Relaxed structures from a DFT study of the Si adatom on Si-terminated C49 ZrSi2(021)

They can include metastable forms and reference structures, such as a clean host or a free molecule. Learned potentials proposed many of the starting structures, and made any amorphous part.

The clean face (12 Si and 6 Zr atoms), relaxed in r2SCAN with the first 6 atoms held:
18
Lattice="3.6878 0 0 1.8439 8.288 0 0 0 24" pbc="T T F"
Si 1.844 3.771 6.5
Si 1.844 0.32 6.841
Zr 3.688 5.872 7.536
Zr 3.688 2.237 7.787
Si 1.844 7.79 8.482
Si 1.844 4.338 8.824
Si 1.844 2.145 9.808
Si 3.688 6.967 10.142
Zr 3.688 4.24 10.815
Zr 3.688 0.612 11.133
Si 1.844 6.173 11.768
Si 1.844 2.753 12.163
Si 1.844 0.593 13.13
Si 3.688 5.313 13.499
Zr 3.688 2.542 14.173
Zr 1.844 7.282 14.365
Si 1.844 4.621 14.99
Si 1.844 0.791 15.442

A slab (60 Si and 30 Zr atoms), relaxed in r2SCAN with the first 30 atoms held:
90
Lattice="9.2195 8.288 0 -9.2195 8.288 0 0 0 24" pbc="T T F"
Si -1.844 3.771 6.5
Si 1.844 3.771 6.5
Si -3.688 12.059 6.5
Si 0 12.059 6.5
Si 3.688 12.059 6.5
Si -7.376 8.607 6.841
Si -3.688 8.607 6.841
Si 0 8.607 6.841
Si 3.688 8.607 6.841
Si 7.376 8.607 6.841
Zr -3.688 5.872 7.536
Zr 0 5.872 7.536
Zr 3.688 5.872 7.536
Zr -1.844 14.16 7.536
Zr 1.844 14.16 7.536
Zr 0 2.237 7.787
Zr -5.532 10.525 7.787
Zr -1.844 10.525 7.787
Zr 1.844 10.525 7.787
Zr 5.532 10.525 7.787
Si -5.532 7.79 8.482
Si -1.844 7.79 8.482
Si 1.844 7.79 8.482
Si 5.532 7.79 8.482
Si 0 16.078 8.482
Si -1.844 4.338 8.824
Si 1.844 4.338 8.824
Si -3.688 12.626 8.824
Si 0 12.626 8.824
Si 3.688 12.626 8.824
Si -1.844 2.152 9.812
Si 1.844 2.152 9.812
Si -3.688 10.44 9.812
Si 0 10.44 9.812
Si 3.688 10.44 9.812
Si -7.376 6.975 10.149
Si -3.688 6.975 10.149
Si 0 6.975 10.149
Si 3.688 6.975 10.149
Si 7.376 6.975 10.149
Zr -3.688 4.25 10.822
Zr 0 4.25 10.822
Zr 3.688 4.25 10.822
Zr -1.844 12.538 10.822
Zr 1.844 12.538 10.822
Zr 0 0.616 11.13
Zr -5.532 8.903 11.13
Zr -1.844 8.903 11.13
Zr 1.844 8.903 11.13
Zr 5.532 8.903 11.13
Si -5.532 6.178 11.765
Si -1.844 6.178 11.765
Si 1.844 6.178 11.765
Si 5.532 6.178 11.765
Si 0 14.466 11.765
Si -1.844 2.755 12.159
Si 1.844 2.755 12.159
Si -3.688 11.043 12.159
Si 0 11.043 12.159
Si 3.688 11.043 12.159
Si -7.376 8.889 13.133
Si -3.688 8.889 13.133
Si 0 8.889 13.133
Si 3.688 8.889 13.133
Si 7.376 8.889 13.133
Si -3.688 5.324 13.504
Si 0 5.324 13.504
Si 3.688 5.324 13.504
Si -1.844 13.612 13.504
Si 1.844 13.612 13.504
Zr 0 2.555 14.173
Zr -5.532 10.843 14.173
Zr -1.844 10.843 14.173
Zr 1.844 10.843 14.173
Zr 5.532 10.843 14.173
Zr -5.532 7.295 14.37
Zr -1.844 7.295 14.37
Zr 1.844 7.295 14.37
Zr 5.532 7.295 14.37
Zr 0 15.583 14.37
Si -1.844 4.635 14.993
Si 1.844 4.635 14.993
Si -3.688 12.923 14.993
Si 0 12.923 14.993
Si 3.688 12.923 14.993
Si -7.376 9.093 15.446
Si -3.688 9.093 15.446
Si 0 9.093 15.446
Si 3.688 9.093 15.446
Si 7.376 9.093 15.446

A slab (61 Si and 30 Zr atoms), relaxed in r2SCAN with the first 30 atoms held:
91
Lattice="9.2195 8.288 0 -9.2195 8.288 0 0 0 24" pbc="T T F"
Si -1.844 3.771 6.5
Si 1.844 3.771 6.5
Si -3.688 12.059 6.5
Si 0 12.059 6.5
Si 3.688 12.059 6.5
Si -7.376 8.607 6.841
Si -3.688 8.607 6.841
Si 0 8.607 6.841
Si 3.688 8.607 6.841
Si 7.376 8.607 6.841
Zr -3.688 5.872 7.536
Zr 0 5.872 7.536
Zr 3.688 5.872 7.536
Zr -1.844 14.16 7.536
Zr 1.844 14.16 7.536
Zr 0 2.237 7.787
Zr -5.532 10.525 7.787
Zr -1.844 10.525 7.787
Zr 1.844 10.525 7.787
Zr 5.532 10.525 7.787
Si -5.532 7.79 8.482
Si -1.844 7.79 8.482
Si 1.844 7.79 8.482
Si 5.532 7.79 8.482
Si 0 16.078 8.482
Si -1.844 4.338 8.824
Si 1.844 4.338 8.824
Si -3.688 12.626 8.824
Si 0 12.626 8.824
Si 3.688 12.626 8.824
Si -1.845 2.143 9.803
Si 1.844 2.147 9.807
Si -3.687 10.431 9.803
Si 0.002 10.439 9.81
Si 3.686 10.439 9.81
Si -7.376 6.981 10.148
Si -3.69 6.979 10.141
Si 0 6.971 10.149
Si 3.688 6.971 10.149
Si 7.378 6.979 10.141
Zr -3.689 4.25 10.819
Zr -0.004 4.244 10.819
Zr 3.692 4.244 10.819
Zr -1.843 12.538 10.819
Zr 1.844 12.541 10.819
Zr 0.002 0.617 11.129
Zr -5.534 8.905 11.129
Zr -1.843 8.901 11.13
Zr 1.844 8.898 11.133
Zr 5.531 8.901 11.13
Si -5.534 6.182 11.765
Si -1.842 6.173 11.763
Si 1.844 6.166 11.787
Si 5.53 6.173 11.763
Si 0.003 14.47 11.765
Si -1.847 2.745 12.147
Si -3.684 11.033 12.147
Si 1.844 2.754 12.165
Si 0.003 11.044 12.155
Si 3.685 11.044 12.155
Si -3.684 8.88 13.128
Si 0.002 8.891 13.127
Si 3.686 8.891 13.127
Si 7.372 8.88 13.128
Si -7.376 8.906 13.166
Si -3.693 5.325 13.496
Si -0.037 5.33 13.48
Si 3.725 5.33 13.48
Si -1.839 13.613 13.496
Si 1.844 13.625 13.496
Zr -0.034 2.566 14.178
Zr -1.846 10.847 14.162
Zr 5.534 10.847 14.162
Zr -5.498 10.854 14.178
Zr 1.844 10.854 14.172
Zr -5.526 7.3 14.37
Zr -1.846 7.296 14.368
Zr 1.844 7.309 14.362
Zr 5.534 7.296 14.368
Zr -0.005 15.588 14.37
Si -1.873 4.638 14.985
Si 1.844 4.654 14.975
Si -3.659 12.926 14.985
Si 0.011 12.929 14.982
Si 3.677 12.929 14.982
Si -3.69 9.089 15.443
Si 0.001 9.092 15.437
Si 3.688 9.093 15.437
Si 7.378 9.089 15.443
Si -7.375 9.105 15.529
Si 1.844 2.947 16.458

A slab (61 Si and 30 Zr atoms), relaxed in r2SCAN with the first 30 atoms held:
91
Lattice="9.2195 8.288 0 -9.2195 8.288 0 0 0 24" pbc="T T F"
Si -1.844 3.771 6.5
Si 1.844 3.771 6.5
Si -3.688 12.059 6.5
Si 0 12.059 6.5
Si 3.688 12.059 6.5
Si -7.376 8.607 6.841
Si -3.688 8.607 6.841
Si 0 8.607 6.841
Si 3.688 8.607 6.841
Si 7.376 8.607 6.841
Zr -3.688 5.872 7.536
Zr 0 5.872 7.536
Zr 3.688 5.872 7.536
Zr -1.844 14.16 7.536
Zr 1.844 14.16 7.536
Zr 0 2.237 7.787
Zr -5.532 10.525 7.787
Zr -1.844 10.525 7.787
Zr 1.844 10.525 7.787
Zr 5.532 10.525 7.787
Si -5.532 7.79 8.482
Si -1.844 7.79 8.482
Si 1.844 7.79 8.482
Si 5.532 7.79 8.482
Si 0 16.078 8.482
Si -1.844 4.338 8.824
Si 1.844 4.338 8.824
Si -3.688 12.626 8.824
Si 0 12.626 8.824
Si 3.688 12.626 8.824
Si -1.847 2.147 9.807
Si 1.834 2.136 9.798
Si -3.688 10.439 9.819
Si 0.011 10.425 9.798
Si 3.691 10.435 9.807
Si -7.351 6.99 10.128
Si -3.688 6.985 10.14
Si -0.024 6.99 10.128
Si 3.676 6.979 10.131
Si 7.387 6.979 10.131
Zr 3.679 4.225 10.799
Zr -3.688 4.251 10.828
Zr -0.006 4.258 10.825
Zr -1.835 12.513 10.799
Zr 1.85 12.546 10.826
Zr -0.008 0.615 11.137
Zr -5.535 8.91 11.137
Zr -1.84 8.91 11.137
Zr 1.852 8.903 11.137
Zr 5.532 8.895 11.118
Si -5.521 6.19 11.774
Si -1.855 6.19 11.774
Si 1.83 6.178 11.771
Si 5.531 6.167 11.78
Si 0.014 14.466 11.771
Si -1.853 2.721 12.147
Si 1.824 2.731 12.147
Si 0.02 11.019 12.147
Si 3.697 11.009 12.148
Si -3.688 11.048 12.188
Si -7.396 8.866 13.136
Si 0.021 8.867 13.136
Si 3.727 8.841 13.155
Si 7.337 8.841 13.155
Si -3.688 8.894 13.15
Si 3.645 5.355 13.25
Si -1.801 13.642 13.25
Si -3.687 5.33 13.527
Si -0.06 5.372 13.471
Si 1.904 13.659 13.472
Zr -0.035 2.549 14.167
Zr -5.595 10.846 14.173
Zr -1.78 10.846 14.173
Zr 1.879 10.837 14.167
Zr 5.532 10.844 14.159
Zr 5.532 7.173 14.418
Zr -5.519 7.321 14.383
Zr -1.856 7.321 14.383
Zr 1.891 7.275 14.381
Zr -0.047 15.563 14.38
Si 1.717 4.523 14.949
Si 0.128 12.81 14.95
Si -1.832 4.655 15.015
Si 3.678 12.943 15.015
Si -7.412 9.086 15.443
Si 0.036 9.086 15.443
Si 3.73 9.115 15.468
Si 7.334 9.116 15.468
Si -3.688 9.22 15.457
Si 3.889 5.145 15.572
Si -2.043 13.434 15.572

A slab (61 Si and 30 Zr atoms), relaxed in r2SCAN with the first 30 atoms held:
91
Lattice="9.2195 8.288 0 -9.2195 8.288 0 0 0 24" pbc="T T F"
Si -1.844 3.771 6.5
Si 1.844 3.771 6.5
Si -3.688 12.059 6.5
Si 0 12.059 6.5
Si 3.688 12.059 6.5
Si -7.376 8.607 6.841
Si -3.688 8.607 6.841
Si 0 8.607 6.841
Si 3.688 8.607 6.841
Si 7.376 8.607 6.841
Zr -3.688 5.872 7.536
Zr 0 5.872 7.536
Zr 3.688 5.872 7.536
Zr -1.844 14.16 7.536
Zr 1.844 14.16 7.536
Zr 0 2.237 7.787
Zr -5.532 10.525 7.787
Zr -1.844 10.525 7.787
Zr 1.844 10.525 7.787
Zr 5.532 10.525 7.787
Si -5.532 7.79 8.482
Si -1.844 7.79 8.482
Si 1.844 7.79 8.482
Si 5.532 7.79 8.482
Si 0 16.078 8.482
Si -1.844 4.338 8.824
Si 1.844 4.338 8.824
Si -3.688 12.626 8.824
Si 0 12.626 8.824
Si 3.688 12.626 8.824
Si -1.846 2.146 9.804
Si 1.842 2.138 9.799
Si -3.686 10.426 9.799
Si 0.002 10.434 9.804
Si 3.688 10.446 9.812
Si -7.368 6.981 10.143
Si -3.696 6.981 10.143
Si -0.014 6.984 10.133
Si 3.688 6.974 10.144
Si 7.389 6.984 10.133
Zr 3.688 4.224 10.821
Zr -3.688 4.253 10.82
Zr 0 4.251 10.823
Zr -1.844 12.539 10.823
Zr 1.844 12.541 10.82
Zr -0.004 0.618 11.136
Zr -5.532 8.903 11.137
Zr -1.84 8.906 11.136
Zr 1.85 8.907 11.121
Zr 5.526 8.907 11.121
Si -5.532 6.176 11.776
Si -1.85 6.181 11.764
Si 1.829 6.187 11.763
Si 5.546 6.187 11.763
Si 0.006 14.469 11.764
Si -1.853 2.73 12.145
Si 1.833 2.725 12.149
Si -3.677 11.013 12.149
Si 0.01 11.018 12.145
Si 3.688 11.038 12.155
Si -7.378 8.879 13.143
Si -3.685 8.879 13.143
Si 0.028 8.857 13.135
Si 3.688 8.879 13.15
Si 7.348 8.857 13.135
Si 3.688 5.356 13.288
Si -3.693 5.32 13.51
Si -0.055 5.363 13.451
Si 1.85 13.608 13.511
Si -1.789 13.651 13.451
Zr -0.041 2.532 14.172
Zr -1.803 10.82 14.172
Zr 1.843 10.846 14.16
Zr 5.533 10.846 14.16
Zr -5.532 10.873 14.182
Zr -5.532 7.306 14.379
Zr -1.836 7.295 14.371
Zr 1.891 7.257 14.366
Zr 5.485 7.257 14.366
Zr -0.008 15.583 14.371
Si 1.661 4.486 14.979
Si -1.83 4.636 15.007
Si -3.505 12.774 14.979
Si -0.014 12.924 15.007
Si 3.688 12.933 15.009
Si 0.034 9.065 15.45
Si 7.341 9.065 15.45
Si -7.383 9.106 15.456
Si -3.681 9.106 15.456
Si 3.688 9.173 15.467
Si 3.688 5.373 15.714

A slab (61 Si and 30 Zr atoms), relaxed in r2SCAN with the first 30 atoms held:
91
Lattice="9.2195 8.288 0 -9.2195 8.288 0 0 0 24" pbc="T T F"
Si -1.844 3.771 6.5
Si 1.844 3.771 6.5
Si -3.688 12.059 6.5
Si 0 12.059 6.5
Si 3.688 12.059 6.5
Si -7.376 8.607 6.841
Si -3.688 8.607 6.841
Si 0 8.607 6.841
Si 3.688 8.607 6.841
Si 7.376 8.607 6.841
Zr -3.688 5.872 7.536
Zr 0 5.872 7.536
Zr 3.688 5.872 7.536
Zr -1.844 14.16 7.536
Zr 1.844 14.16 7.536
Zr 0 2.237 7.787
Zr -5.532 10.525 7.787
Zr -1.844 10.525 7.787
Zr 1.844 10.525 7.787
Zr 5.532 10.525 7.787
Si -5.532 7.79 8.482
Si -1.844 7.79 8.482
Si 1.844 7.79 8.482
Si 5.532 7.79 8.482
Si 0 16.078 8.482
Si -1.844 4.338 8.824
Si 1.844 4.338 8.824
Si -3.688 12.626 8.824
Si 0 12.626 8.824
Si 3.688 12.626 8.824
Si -1.842 2.147 9.807
Si 1.845 2.15 9.811
Si -3.69 10.438 9.811
Si -0.002 10.435 9.807
Si 3.688 10.438 9.808
Si -7.373 6.979 10.148
Si -3.69 6.979 10.148
Si 0 6.973 10.144
Si 3.688 6.966 10.146
Si 7.376 6.973 10.144
Zr -0.002 4.245 10.821
Zr 3.688 4.237 10.828
Zr -3.689 4.25 10.818
Zr -1.842 12.533 10.821
Zr 1.845 12.538 10.818
Zr 0.004 0.616 11.135
Zr -5.532 8.91 11.135
Zr -1.848 8.904 11.135
Zr 1.844 8.902 11.124
Zr 5.531 8.902 11.124
Si -5.532 6.184 11.77
Si -1.847 6.176 11.763
Si 1.847 6.17 11.764
Si 5.529 6.17 11.764
Si 0.003 14.464 11.763
Si -1.85 2.748 12.152
Si 1.838 2.741 12.163
Si -3.682 11.029 12.163
Si 0.006 11.036 12.152
Si 3.688 11.044 12.153
Si -7.371 8.866 13.146
Si -3.693 8.866 13.146
Si 0.011 8.878 13.121
Si 3.688 8.891 13.127
Si 7.365 8.878 13.121
Si -3.676 5.322 13.505
Si 0.007 5.315 13.504
Si 3.688 5.323 13.496
Si -1.851 13.603 13.503
Si 1.832 13.61 13.505
Zr -0.021 2.563 14.163
Zr 1.847 10.84 14.163
Zr 5.528 10.84 14.163
Zr -5.532 10.856 14.198
Zr -1.823 10.851 14.163
Zr -5.532 7.257 14.387
Zr -1.824 7.295 14.361
Zr 1.851 7.285 14.362
Zr 5.525 7.285 14.362
Zr -0.02 15.583 14.361
Si -1.833 4.646 14.994
Si 1.846 4.624 14.99
Si -3.69 12.912 14.99
Si -0.011 12.934 14.994
Si 3.688 12.899 14.976
Si 0.025 9.096 15.43
Si 3.688 9.089 15.438
Si 7.35 9.096 15.43
Si -7.458 9.098 15.493
Si -3.606 9.098 15.493
Si -5.532 9.142 16.723

A slab (61 Si and 30 Zr atoms), relaxed in r2SCAN with the first 30 atoms held:
91
Lattice="9.2195 8.288 0 -9.2195 8.288 0 0 0 24" pbc="T T F"
Si -1.844 3.771 6.5
Si 1.844 3.771 6.5
Si -3.688 12.059 6.5
Si 0 12.059 6.5
Si 3.688 12.059 6.5
Si -7.376 8.607 6.841
Si -3.688 8.607 6.841
Si 0 8.607 6.841
Si 3.688 8.607 6.841
Si 7.376 8.607 6.841
Zr -3.688 5.872 7.536
Zr 0 5.872 7.536
Zr 3.688 5.872 7.536
Zr -1.844 14.16 7.536
Zr 1.844 14.16 7.536
Zr 0 2.237 7.787
Zr -5.532 10.525 7.787
Zr -1.844 10.525 7.787
Zr 1.844 10.525 7.787
Zr 5.532 10.525 7.787
Si -5.532 7.79 8.482
Si -1.844 7.79 8.482
Si 1.844 7.79 8.482
Si 5.532 7.79 8.482
Si 0 16.078 8.482
Si -1.844 4.338 8.824
Si 1.844 4.338 8.824
Si -3.688 12.626 8.824
Si 0 12.626 8.824
Si 3.688 12.626 8.824
Si 1.843 2.144 9.803
Si -1.846 2.151 9.81
Si -3.688 10.435 9.807
Si 0.001 10.432 9.803
Si 3.69 10.439 9.81
Si -7.373 6.979 10.141
Si -3.688 6.981 10.148
Si -0.003 6.979 10.141
Si 3.687 6.971 10.149
Si 7.376 6.971 10.149
Zr 3.684 4.244 10.819
Zr -3.688 4.254 10.819
Zr -0.001 4.25 10.818
Zr -1.84 12.532 10.819
Zr 1.845 12.539 10.819
Zr -0.002 0.613 11.129
Zr -5.53 8.906 11.129
Zr -1.846 8.906 11.129
Zr 1.845 8.901 11.129
Zr 5.532 8.898 11.132
Si -5.529 6.182 11.765
Si -1.846 6.183 11.765
Si 1.846 6.173 11.763
Si 5.532 6.166 11.787
Si -0.002 14.461 11.763
Si 1.84 2.745 12.147
Si 0.003 11.033 12.147
Si -1.847 2.757 12.155
Si -3.688 11.042 12.165
Si 3.691 11.044 12.155
Si -7.38 8.88 13.128
Si 0.004 8.88 13.128
Si 3.689 8.891 13.127
Si 7.374 8.892 13.127
Si -3.688 8.906 13.167
Si -3.688 5.337 13.495
Si -0.005 5.326 13.497
Si 3.652 5.33 13.48
Si -1.808 13.618 13.48
Si 1.849 13.614 13.496
Zr 0.002 2.56 14.162
Zr 1.842 10.848 14.162
Zr -5.566 10.854 14.179
Zr -1.81 10.854 14.179
Zr 5.532 10.855 14.172
Zr -5.537 7.3 14.37
Zr -1.839 7.3 14.37
Zr 1.842 7.296 14.368
Zr 5.531 7.309 14.361
Zr 0.002 15.584 14.368
Si -1.855 4.641 14.982
Si 1.816 4.638 14.985
Si -3.688 12.943 14.975
Si 0.028 12.926 14.985
Si 3.698 12.93 14.982
Si -7.374 9.089 15.443
Si -0.001 9.089 15.443
Si 3.688 9.093 15.437
Si 7.375 9.093 15.437
Si -3.687 9.105 15.53
Si -3.688 11.236 16.459
